Relaxed surfaces of Sc4GeSe3 (I4/mmm)

Miller indices refer to the conventional cell with roughly a = 5.5 Å, c = 11.0 Å. A slab's termination, or an adsorbate's site, needn't be the most stable one. Unless it was free, the lattice is the bulk crystal's, which may come from another functional.

A (301) slab (12 Ge, 48 Sc and 36 Se atoms), relaxed in r2SCAN+rVV10:
96
Lattice="5.4447 0 0 0 33.3362 0 0 0 25.6433" pbc="T T F"
Se 0 5.555 7.318
Sc 2.722 5.693 7.718
Se 0 24.962 7.696
Se 2.722 8.264 7.801
Sc 2.722 25.189 7.995
Sc 0 8.23 8.089
Ge 0 10.892 8.19
Ge 2.722 27.715 8.18
Sc 2.722 10.873 8.491
Sc 0 27.601 8.459
Se 2.722 13.597 8.678
Se 0 30.332 8.688
Sc 0 13.41 8.95
Sc 2.722 30.22 9.008
Se 0 16.236 9.083
Se 2.722 32.986 9.136
Sc 2.722 16.178 9.487
Se 0 2.239 9.647
Se 2.722 18.879 9.563
Sc 0 32.893 9.554
Sc 0 18.939 9.88
Ge 0 21.563 9.936
Sc 2.722 2.263 9.999
Sc 0 4.943 10.053
Ge 2.722 4.928 10.176
Sc 2.722 21.512 10.254
Sc 0 24.162 10.349
Se 2.722 24.316 10.474
Sc 2.722 7.598 10.558
Se 0 7.678 10.629
Sc 2.722 27.084 10.945
Sc 0 10.391 10.981
Se 0 27.057 11.013
Se 2.722 10.383 11.059
Se 0 13.065 11.525
Sc 2.722 13.168 11.476
Se 2.722 29.748 11.55
Sc 0 29.86 11.472
Sc 0 15.79 11.911
Ge 2.722 15.763 12.013
Sc 2.722 32.459 11.959
Ge 0 32.456 12.074
Sc 2.722 18.401 12.347
Sc 0 1.751 12.433
Se 0 18.472 12.427
Se 2.722 1.817 12.571
Se 0 4.533 12.788
Sc 0 21.168 12.768
Sc 2.722 4.537 12.876
Se 2.722 21.172 12.855
Se 0 23.888 13.072
Se 2.722 7.234 13.216
Sc 2.722 23.954 13.21
Sc 0 7.304 13.297
Ge 0 9.942 13.63
Ge 2.722 26.586 13.569
Sc 2.722 9.916 13.732
Sc 0 26.583 13.685
Se 2.722 12.64 14.118
Se 0 29.293 14.093
Sc 0 12.537 14.167
Sc 2.722 29.181 14.171
Se 0 15.323 14.585
Se 2.722 31.984 14.631
Sc 2.722 15.314 14.662
Sc 0 31.958 14.698
Se 2.722 18.027 15.014
Sc 0 18.107 15.085
Se 0 1.389 15.169
Sc 2.722 1.543 15.294
Sc 0 4.193 15.389
Ge 0 20.778 15.467
Sc 2.722 20.762 15.59
Sc 0 23.442 15.645
Ge 2.722 4.142 15.708
Sc 2.722 6.766 15.763
Se 2.722 23.466 15.996
Se 0 6.826 16.08
Sc 2.722 26.148 16.09
Sc 0 9.528 16.157
Se 0 26.056 16.507
Se 2.722 9.469 16.561
Sc 0 28.822 16.635
Sc 2.722 12.295 16.693
Se 0 12.108 16.965
Se 2.722 28.709 16.956
Sc 0 14.833 17.153
Sc 2.722 31.44 17.184
Ge 2.722 14.813 17.454
Ge 0 31.326 17.463
Sc 0 0.516 17.649
Sc 2.722 17.475 17.555
Se 0 17.441 17.843
Se 2.722 0.744 17.947
Sc 0 20.013 17.925
Se 2.722 20.15 18.325

A (301) slab (6 Ge, 24 Sc and 18 Se atoms), relaxed in r2SCAN+rVV10 with the first 20 atoms held:
48
Lattice="5.4447 0 0 -2.7224 16.6681 0 0 0 25.1956" pbc="T T F"
Sc 2.722 7.567 10.567
Se 0 7.667 10.583
Sc 0 10.371 11.031
Se 2.722 10.371 11.031
Se 0 13.075 11.479
Sc 2.722 13.175 11.495
Sc 0 15.779 11.926
Ge 2.722 15.779 11.926
Sc 0 1.714 12.357
Se 2.722 1.815 12.374
Se 0 4.519 12.822
Sc 2.722 4.519 12.822
Se 2.722 7.222 13.269
Sc 0 7.323 13.286
Ge 0 9.926 13.717
Sc 2.722 9.926 13.717
Sc 0 12.53 14.148
Se 2.722 12.63 14.165
Se 0 15.334 14.612
Sc 2.722 15.334 14.612
Se 0 5.557 7.299
Sc 2.722 5.691 7.689
Se 2.722 8.259 7.796
Sc 0 8.233 8.056
Ge 0 10.884 8.202
Sc 2.722 10.872 8.473
Se 2.722 13.591 8.668
Sc 0 13.414 8.917
Se 0 16.251 9.058
Sc 2.722 16.197 9.423
Se 0 2.223 9.545
Sc 2.722 2.266 9.834
Sc 0 4.923 10.044
Ge 2.722 4.916 10.143
Se 0 1.389 15.07
Sc 2.722 1.516 15.16
Sc 0 4.157 15.393
Ge 2.722 4.103 15.663
Sc 2.722 6.717 15.798
Se 0 6.793 16.086
Sc 0 9.503 16.223
Se 2.722 9.422 16.585
Sc 2.722 12.201 16.704
Se 0 12.096 16.977
Sc 0 14.833 17.169
Ge 2.722 14.727 17.419
Sc 0 0.588 17.568
Se 2.722 0.809 17.86

A (101) slab (3 Ge, 12 Sc and 9 Se atoms), relaxed in r2SCAN+rVV10 with the first 8 atoms held:
24
Lattice="5.4447 0 0 -2.7224 6.1202 0 0 0 28.3102" pbc="T T F"
Se 2.722 4.942 12.326
Sc 0 5.033 12.372
Sc 0 1.276 13.546
Ge 2.722 1.276 13.546
Sc 2.722 3.64 14.719
Se 0 3.731 14.765
Se 0 0.066 15.984
Sc 2.722 0.066 15.984
Se 0 1.309 7.332
Sc 2.722 1.405 7.693
Ge 2.722 3.763 8.585
Sc 0 3.588 8.787
Sc 2.722 6.102 9.764
Se 2.722 0.005 9.899
Se 0 2.475 11.145
Sc 2.722 2.488 11.108
Se 2.722 2.543 17.148
Sc 0 2.6 17.28
Ge 0 5.016 18.422
Sc 2.722 4.945 18.488
Sc 2.722 1.362 19.466
Se 0 1.209 19.728
Sc 0 3.617 20.57
Se 2.722 3.639 20.989

A (101) slab (6 Ge, 24 Sc and 18 Se atoms), relaxed in r2SCAN+rVV10:
48
Lattice="5.4447 0 0 0 12.2405 0 0 0 29.5293" pbc="T T F"
Se 0 5.078 7.313
Sc 2.722 5.099 7.737
Se 0 1.273 8.536
Se 2.722 7.508 8.583
Sc 2.722 1.377 8.902
Sc 0 7.356 8.865
Sc 0 3.717 9.757
Ge 0 9.825 9.772
Ge 2.722 3.727 9.916
Sc 2.722 9.717 10.042
Sc 0 12.173 10.928
Sc 2.722 6.138 11.046
Se 2.722 0.02 11.118
Se 0 6.128 11.169
Se 0 2.501 12.277
Sc 2.722 2.513 12.331
Sc 0 8.618 12.327
Se 2.722 8.597 12.395
Se 2.722 4.949 13.545
Se 0 11.078 13.513
Sc 0 5.026 13.608
Sc 2.722 11.151 13.586
Sc 0 1.304 14.736
Ge 2.722 1.271 14.765
Ge 0 7.403 14.765
Sc 2.722 7.369 14.794
Sc 2.722 3.647 15.921
Sc 0 9.763 15.943
Se 0 3.724 15.984
Se 2.722 9.836 16.016
Se 0 0.076 17.134
Sc 2.722 0.055 17.202
Sc 0 6.161 17.198
Se 2.722 6.172 17.253
Se 2.722 2.545 18.361
Se 0 8.653 18.411
Sc 0 2.535 18.484
Sc 2.722 8.741 18.601
Sc 0 11.196 19.488
Ge 0 4.946 19.613
Sc 2.722 4.956 19.773
Ge 2.722 11.089 19.757
Sc 0 7.296 20.627
Sc 2.722 1.317 20.664
Se 0 1.165 20.947
Se 2.722 7.4 20.993
Sc 0 3.574 21.793
Se 2.722 3.595 22.216
